Relaxed surfaces of ScInO (R-3m)

Miller indices refer to the conventional cell with roughly a = 3.5 Å, c = 30.5 Å. A slab's termination, or an adsorbate's site, needn't be the most stable one. Unless it was free, the lattice is the bulk crystal's, which may come from another functional.

A (0001) slab (4 In, 4 O and 4 Sc atoms), relaxed in r2SCAN:
12
Lattice="3.4581 0 0 -1.7291 2.9948 0 0 0 33.5832" pbc="T T F"
O 0 0 7.386
Sc 0 1.997 7.916
In 1.729 0.998 10.456
In 0 0 12.862
Sc 0 1.997 15.433
O 1.729 0.998 15.924
O 0 1.997 17.66
Sc 1.729 0.998 18.15
In 0 0 20.721
In 0 1.997 23.127
Sc 1.729 0.998 25.667
O 0 0 26.197

A (01-15) slab (10 In, 10 O and 10 Sc atoms), relaxed in r2SCAN with the first 10 atoms held:
30
Lattice="3.4581 0 0 1.7291 11.3661 0 0 0 27.7534" pbc="T T F"
In 3.458 7.236 11.564
Sc 3.458 4.055 12.232
Sc 3.458 0.735 12.831
In 1.729 8.921 13.499
O 3.458 2.738 13.81
O 1.729 0.737 13.943
In 1.729 5.92 14.255
Sc 1.729 2.74 14.922
Sc 3.458 10.786 15.522
In 3.458 7.606 16.189
Sc 3.458 3.217 7.617
In 1.729 11.291 8.267
O 3.458 5.062 8.407
O 1.729 3.119 8.522
In 1.729 8.427 8.905
Sc 1.729 5.318 9.404
Sc 1.729 1.985 10.218
In 3.458 10.26 10.836
O 1.729 4.066 11.072
O 3.458 2.073 11.299
O 1.729 1.403 16.454
O 1.729 10.775 16.682
In 3.458 4.581 16.917
Sc 3.458 1.49 17.536
Sc 1.729 9.524 18.35
In 1.729 6.414 18.848
O 3.458 0.356 19.231
O 3.458 9.78 19.347
In 1.729 3.55 19.487
Sc 1.729 0.258 20.137

A (0 2 -2 13) slab (18 In, 18 O and 18 Sc atoms), relaxed in r2SCAN:
54
Lattice="3.4581 0 0 1.7291 24.1974 0 0 0 27.3117" pbc="T T F"
Sc 3.458 2.722 7.534
In 1.729 23.604 8.039
O 1.729 2.623 8.416
O 3.458 4.566 8.42
Sc 1.729 14.075 8.803
In 1.729 10.8 9.242
Sc 1.729 4.733 9.423
In 1.729 7.934 9.453
O 3.458 13.929 9.697
O 1.729 15.903 9.672
Sc 1.729 1.342 10.016
In 3.458 22.297 10.358
Sc 3.458 16.084 10.69
In 3.458 19.372 10.684
O 1.729 3.349 10.98
O 3.458 1.321 11.131
Sc 3.458 12.646 11.315
In 3.458 6.479 11.817
In 3.458 9.499 11.759
Sc 3.458 3.26 12.122
O 3.458 14.692 12.234
O 1.729 12.645 12.411
Sc 1.729 24.068 12.57
In 1.729 17.844 12.989
In 1.729 20.852 13.027
Sc 1.729 14.624 13.375
O 3.458 1.855 13.65
O 3.458 24.001 13.661
Sc 1.729 11.232 13.937
In 1.729 5.004 14.285
In 1.729 8.012 14.323
Sc 1.729 1.788 14.741
O 1.729 13.211 14.9
O 3.458 11.164 15.078
Sc 3.458 22.596 15.19
In 3.458 19.377 15.494
In 3.458 16.357 15.553
Sc 3.458 13.21 15.997
O 1.729 0.338 16.181
O 1.729 22.507 16.332
In 3.458 6.484 16.628
Sc 3.458 9.772 16.622
In 3.458 3.559 16.954
Sc 3.458 0.317 17.296
O 1.729 9.953 17.639
O 3.458 11.926 17.615
In 1.729 17.922 17.858
Sc 1.729 21.123 17.888
In 1.729 15.056 18.07
Sc 1.729 11.781 18.509
O 3.458 21.29 18.892
O 1.729 23.233 18.896
In 1.729 2.252 19.272
Sc 3.458 23.134 19.778

A (0 2 -2 13) slab (26 In, 26 O and 26 Sc atoms), relaxed in r2SCAN:
78
Lattice="3.4581 0 0 1.7291 24.1974 0 0 0 32.367" pbc="T T F"
Sc 3.458 2.77 7.569
In 1.729 23.726 7.995
O 1.729 2.694 8.47
O 3.458 4.617 8.458
Sc 1.729 14.187 8.806
In 1.729 10.894 9.159
In 1.729 7.995 9.373
Sc 1.729 4.772 9.462
O 3.458 14.027 9.71
O 1.729 15.98 9.727
Sc 1.729 1.391 10.04
In 3.458 22.372 10.3
In 3.458 19.401 10.601
Sc 3.458 16.141 10.745
O 1.729 3.399 11.053
O 3.458 1.38 11.168
Sc 3.458 12.704 11.277
In 3.458 9.567 11.616
In 3.458 6.522 11.78
Sc 3.458 3.287 12.177
O 3.458 14.725 12.302
O 1.729 12.694 12.379
Sc 1.729 24.093 12.542
In 1.729 20.906 12.847
In 1.729 17.872 12.993
Sc 1.729 14.611 13.422
O 3.458 24.035 13.648
O 3.458 1.874 13.72
Sc 1.729 11.209 13.798
In 1.729 7.984 14.065
In 1.729 5.021 14.398
Sc 1.729 1.724 14.794
O 3.458 11.118 14.907
O 1.729 13.158 14.937
Sc 3.458 22.534 15.047
In 3.458 19.291 15.262
In 3.458 16.319 15.671
Sc 3.458 13.019 16.03
O 1.729 22.411 16.149
O 1.729 0.233 16.218
Sc 3.458 9.625 16.337
In 3.458 6.324 16.696
In 3.458 3.353 17.105
Sc 3.458 0.11 17.32
O 1.729 9.485 17.43
O 3.458 11.526 17.46
Sc 1.729 20.919 17.573
In 1.729 17.622 17.969
In 1.729 14.659 18.302
Sc 1.729 11.435 18.569
O 3.458 20.769 18.647
O 1.729 22.806 18.719
Sc 1.729 8.033 18.945
In 1.729 4.772 19.374
In 1.729 1.738 19.52
Sc 3.458 22.748 19.825
O 1.729 9.95 19.988
O 3.458 7.919 20.065
Sc 3.458 19.356 20.19
In 3.458 16.121 20.587
In 3.458 13.077 20.751
Sc 3.458 9.94 21.09
O 3.458 21.264 21.199
O 1.729 19.245 21.314
Sc 3.458 6.502 21.622
In 3.458 3.243 21.766
In 3.458 0.271 22.067
Sc 1.729 21.253 22.327
O 1.729 6.663 22.64
O 3.458 8.617 22.657
Sc 1.729 17.872 22.905
In 1.729 14.649 22.995
In 1.729 11.75 23.208
Sc 1.729 8.456 23.561
O 3.458 18.027 23.909
O 1.729 19.95 23.897
In 3.458 23.115 24.372
Sc 3.458 19.874 24.798

A (1 2 -3 14) slab (22 In, 22 O and 22 Sc atoms), relaxed in r2SCAN:
66
Lattice="9.1493 0 0 0 11.4969 0 0 0 26.5384" pbc="T T F"
Sc 0.298 3.122 7.618
O 2.222 3.531 7.959
In 0.616 11.334 8.204
O 0.091 4.986 8.386
In 1.484 8.51 8.54
Sc 5.96 2.578 8.635
O 7.899 2.821 8.843
Sc 1.933 5.373 8.914
In 6.743 10.938 9.001
O 5.912 4.447 9.391
Sc 2.518 2.247 9.516
In 7.215 8.069 9.514
Sc 7.813 4.946 9.8
O 4.467 2.343 9.947
In 3.26 10.497 10.097
Sc 8.486 1.691 10.501
O 2.577 4.199 10.468
In 3.878 7.58 10.46
Sc 4.583 4.465 10.889
O 1.273 1.988 11.117
In 0.007 10.091 11.088
O 8.434 3.727 11.363
Sc 5.233 1.153 11.459
In 0.572 7.111 11.494
Sc 1.246 3.984 12.014
In 5.893 9.576 12.012
O 7.183 1.462 12.083
O 5.202 3.201 12.373
In 6.429 6.647 12.434
Sc 1.958 0.708 12.564
O 3.928 0.97 13.046
Sc 7.156 3.469 12.959
In 2.602 9.044 13.084
O 1.953 2.725 13.492
In 3.28 6.149 13.454
Sc 7.875 0.227 13.579
Sc 3.924 2.988 13.975
In 8.602 8.546 14.105
O 0.68 0.495 14.165
O 7.848 2.234 14.455
In 9.138 5.616 14.526
Sc 4.636 11.209 14.524
In 5.31 8.082 15.045
Sc 0.649 2.543 15.079
O 6.598 11.465 15.175
O 4.609 1.708 15.421
In 5.874 5.101 15.451
Sc 1.299 10.728 15.65
Sc 6.545 2.004 16.037
In 2.004 7.612 16.079
O 3.305 10.993 16.07
In 2.622 4.696 16.441
O 1.415 1.353 16.592
Sc 7.218 10.246 16.739
Sc 3.364 1.449 17.022
In 7.816 7.123 17.024
O 9.119 10.746 17.147
In 8.288 4.254 17.538
Sc 3.949 9.82 17.624
O 7.132 0.874 17.696
Sc 9.071 1.118 17.904
In 4.398 6.683 17.998
O 5.791 10.206 18.152
In 5.265 3.858 18.334
O 3.659 0.165 18.579
Sc 5.584 0.574 18.92

A (11-29) slab (14 In, 14 O and 14 Sc atoms), relaxed in r2SCAN:
42
Lattice="5.9896 0 0 -0.9983 11.4534 0 0 0 25.381" pbc="T T F"
Sc 0.27 3.239 7.64
O 2.178 3.805 7.6
In 0.093 11.443 8.027
In 1.183 8.7 8.225
O 0.059 5.087 8.417
Sc 1.942 5.617 8.609
Sc 2.923 2.571 9.042
O 4.919 2.851 9.121
In 3.091 10.869 9.376
In 3.929 7.984 9.746
O 2.973 4.505 10.003
Sc 4.984 4.954 10.111
Sc -0.013 1.743 10.515
O 1.984 2.179 10.829
In -0.039 10.125 10.939
In 0.923 7.269 11.326
O -0.049 3.755 11.477
Sc 1.957 4.168 11.748
Sc 3.012 0.974 12.118
O 4.998 1.424 12.302
In 3.044 9.37 12.472
In 3.943 6.49 12.909
O 2.988 2.982 13.079
Sc 4.974 3.432 13.263
Sc 0.039 0.238 13.633
O 2.046 0.65 13.904
In 0.075 8.59 14.055
In 1.037 5.734 14.442
O 0.013 2.226 14.551
Sc 2.009 2.662 14.866
Sc 2.004 10.905 15.27
O 4.015 11.354 15.378
In 3.059 7.875 15.635
In 3.897 4.99 16.005
O 3.067 1.555 16.26
Sc 5.063 1.834 16.339
Sc 5.045 10.242 16.772
O 0.939 10.772 16.964
In -0.185 7.159 17.156
In 0.906 4.417 17.354
Sc 1.726 1.167 17.741
O 5.808 0.601 17.781

A (01-18) slab (10 In, 10 O and 10 Sc atoms), relaxed in r2SCAN:
30
Lattice="3.4581 0 0 0 12.9636 0 0 0 26.8116" pbc="T T F"
Sc 0 11.834 7.52
In 0 8.469 7.722
O 1.729 11.65 8.387
O 0 0.617 8.573
Sc 1.729 0.68 9.595
In 1.729 6.904 9.849
Sc 1.729 10.204 9.847
In 1.729 3.954 9.901
O 0 10.064 10.945
O 1.729 12.102 11.006
In 0 2.203 12.074
Sc 0 11.889 12.134
Sc 0 8.46 12.226
In 0 5.187 12.377
O 1.729 8.276 13.307
O 0 10.32 13.505
In 1.729 0.446 14.434
Sc 1.729 10.137 14.586
In 1.729 3.429 14.738
Sc 1.729 6.708 14.678
O 0 6.494 15.805
O 1.729 8.533 15.867
In 0 1.678 16.91
Sc 0 8.393 16.965
In 0 11.692 16.963
Sc 0 4.953 17.216
O 1.729 5.015 18.238
O 0 6.946 18.424
In 1.729 10.128 19.089
Sc 1.729 6.763 19.292

A (01-14) slab (22 In, 22 O and 22 Sc atoms), relaxed in r2SCAN with the first 30 atoms held:
66
Lattice="3.4581 0 0 0 32.8934 0 0 0 26.1213" pbc="T T F"
O 1.729 4.475 11.051
In 0 7.682 11.234
Sc 1.729 15.895 11.229
Sc 0 23.964 11.169
In 1.729 32.176 11.165
O 0 2.491 11.347
O 0 26.04 11.981
Sc 1.729 12.636 12.099
In 0 20.848 12.094
Sc 0 4.567 12.159
In 1.729 29.248 12.163
O 1.729 24.056 12.277
O 1.729 14.712 12.911
Sc 0 1.307 13.028
In 1.729 9.52 13.024
In 0 17.92 13.093
Sc 1.729 26.133 13.089
O 0 12.728 13.207
O 0 3.384 13.84
In 1.729 6.592 14.023
Sc 0 14.805 14.019
Sc 1.729 22.873 13.958
In 0 31.086 13.954
O 1.729 1.4 14.136
O 1.729 24.949 14.77
Sc 1.729 3.477 14.948
Sc 0 11.545 14.888
In 1.729 19.758 14.884
In 0 28.157 14.952
O 0 22.965 15.066
Sc 0 3.486 7.642
O 0 5.402 8.316
In 0 0.162 8.507
Sc 1.729 25.047 8.514
O 1.729 3.462 8.567
O 1.729 26.906 9.226
Sc 1.729 5.588 9.349
In 1.729 21.696 9.442
O 0 24.98 9.415
In 0 30.237 9.366
Sc 0 13.789 9.457
O 0 15.613 10.219
Sc 0 27.212 10.216
Sc 1.729 2.329 10.297
In 1.729 18.892 10.296
In 0 10.458 10.351
O 1.729 13.679 10.361
O 0 13.701 15.68
In 1.729 16.848 15.729
In 0 8.549 15.809
Sc 0 25.112 15.81
Sc 1.729 0.237 15.904
O 1.729 11.797 15.928
In 0 5.706 16.643
O 1.729 2.448 16.695
Sc 1.729 13.668 16.681
In 1.729 30.117 16.741
Sc 0 21.829 16.821
O 0 0.532 16.898
Sc 0 2.395 17.602
In 0 18.749 17.633
O 0 24.076 17.573
In 1.729 27.316 17.59
O 1.729 22.14 17.815
In 0 15.894 18.315
Sc 1.729 24.024 18.48

A (02-27) slab (16 In, 16 O and 16 Sc atoms), relaxed in r2SCAN with the first 20 atoms held:
48
Lattice="3.4581 0 0 1.7291 21.5854 0 0 0 27.0001" pbc="T T F"
In 3.458 21.088 11.342
O 3.458 2.715 11.387
Sc 1.729 12.883 11.7
Sc 3.458 4.825 12.108
O 1.729 14.992 12.422
In 3.458 18.205 12.466
In 1.729 9.81 12.759
O 3.458 13.023 12.803
Sc 3.458 1.605 13.117
Sc 3.458 15.132 13.525
O 3.458 3.715 13.839
In 1.729 6.927 13.883
O 1.729 1.746 14.22
In 1.729 20.118 14.176
Sc 3.458 11.913 14.534
Sc 1.729 3.855 14.942
O 3.458 14.023 15.256
In 1.729 17.235 15.3
In 3.458 8.841 15.593
O 1.729 12.053 15.637
Sc 3.458 3.479 7.627
O 3.458 5.442 8.193
In 3.458 0.257 8.643
O 1.729 3.526 8.553
Sc 3.458 13.882 8.999
Sc 1.729 5.682 9.206
O 3.458 15.763 9.621
In 1.729 19.071 9.632
O 1.729 13.855 9.917
In 3.458 10.652 10.031
Sc 1.729 2.492 10.342
Sc 1.729 16.096 10.611
In 3.458 7.915 10.888
O 1.729 4.671 10.974
Sc 1.729 0.704 16.096
Sc 1.729 14.24 16.289
In 3.458 5.979 16.569
O 1.729 2.852 16.673
In 3.458 19.274 17.007
O 3.458 0.989 17.104
Sc 1.729 11.01 17.452
Sc 3.458 2.935 17.693
In 3.458 16.504 17.975
O 1.729 13.269 18.088
In 1.729 7.966 18.383
O 3.458 11.357 18.424
Sc 3.458 13.281 18.997
In 1.729 5.185 19.241

A (01-14) slab (22 In, 22 O and 22 Sc atoms), relaxed in r2SCAN with the first 30 atoms held:
66
Lattice="3.4581 0 0 0 32.8934 0 0 0 26.1172" pbc="T T F"
O 1.729 4.475 11.051
In 0 7.682 11.234
Sc 1.729 15.895 11.229
Sc 0 23.964 11.169
In 1.729 32.176 11.165
O 0 2.491 11.347
O 0 26.04 11.981
Sc 1.729 12.636 12.099
In 0 20.848 12.094
Sc 0 4.567 12.159
In 1.729 29.248 12.163
O 1.729 24.056 12.277
O 1.729 14.712 12.911
Sc 0 1.307 13.028
In 1.729 9.52 13.024
In 0 17.92 13.093
Sc 1.729 26.133 13.089
O 0 12.728 13.207
O 0 3.384 13.84
In 1.729 6.592 14.023
Sc 0 14.805 14.019
Sc 1.729 22.873 13.958
In 0 31.086 13.954
O 1.729 1.4 14.136
O 1.729 24.949 14.77
Sc 1.729 3.477 14.948
Sc 0 11.545 14.888
In 1.729 19.758 14.884
In 0 28.157 14.952
O 0 22.965 15.066
Sc 0 3.391 7.635
O 0 5.283 8.287
In 0 0.122 8.524
O 1.729 3.355 8.547
Sc 1.729 25.059 8.513
In 1.729 8.71 8.688
O 1.729 26.915 9.22
Sc 1.729 5.589 9.277
O 0 24.991 9.418
In 0 30.219 9.381
Sc 0 13.826 9.458
In 1.729 21.702 9.501
O 0 15.645 10.205
Sc 0 27.211 10.218
Sc 1.729 2.32 10.309
In 0 10.651 10.264
In 1.729 18.89 10.293
O 1.729 13.728 10.381
O 0 13.712 15.737
In 0 8.55 15.824
Sc 0 25.12 15.808
Sc 1.729 0.229 15.9
O 1.729 11.795 15.912
In 1.729 16.789 15.853
In 0 5.738 16.616
O 1.729 2.449 16.699
Sc 1.729 13.614 16.66
In 1.729 30.115 16.736
Sc 0 21.851 16.84
O 0 0.525 16.897
In 0 18.73 17.429
Sc 0 2.381 17.604
O 0 24.085 17.571
In 1.729 27.319 17.593
O 1.729 22.158 17.831
Sc 1.729 24.049 18.483
